Computed properties of ZrPt4Au4 (I4/mmm)

This crystal was built from ZrPd4Au4 (I4/mmm; itself a constructed crystal) by replacing Pd by Pt.

Method
The geometry is from r2SCAN (VASP, 450 eV cutoff) under symmetry constraints. Values from PBEsol (VASP) and the machine-learned potential PET-OMat-S follow a separate relaxation.

Computing times, on virtual CPUs of a shared Intel Xeon server
Method | k-points | One run
r2SCAN (VASP) | 9×9×9 | not given
r2SCAN (GPAW) | 9×9×9 | 5.2 min on 8 CPUs
PBEsol (VASP) | 9×9×9 | not given
TASK (VASP) | 9×9×9 | not given
PET-OMat-S | n/a | under 1 s on 1 CPU
One run is the wall time to compute the 9-atom cell from scratch, at fixed geometry with those k-points, plus any analysis of its bands, orbitals and charges, which differs between methods.

The density of states is a broadened average over interpolated bands, and can be 20% or more from the value at the Fermi level itself.

Properties
Property | Method and value
Formation energy (eV/atom) | r2SCAN gives −0.356, PBEsol gives −0.341, PET-OMat-S gives −0.338
Volume per atom (Å³) | r2SCAN gives 16.71, PBEsol gives 16.29, PET-OMat-S gives 17.00
Bulk modulus (GPa) | PET-OMat-S gives 184
Density of states at E_F (states/eV per atom) | r2SCAN gives 0.25, PBEsol gives 0.28

It has no band gap in r2SCAN.

Stability
At 0 K, PET-OMat-S finds no imaginary vibration in a supercell of 72 atoms.

Structure
The crystal is tetragonal (I4/mmm). Its primitive cell in extended XYZ format, in Å:
9
Lattice="-4.2609 4.2609 2.0714 4.2609 -4.2609 2.0714 4.2609 4.2609 -2.0714" pbc="T T T"
Zr 0 0 0
Pt 2.817 0 0
Pt 5.704 0 0
Pt 0 2.817 0
Pt 0 5.704 0
Au 2.842 2.842 0
Au 1.419 1.419 2.071
Au 1.419 -1.419 2.071
Au -1.419 1.419 2.071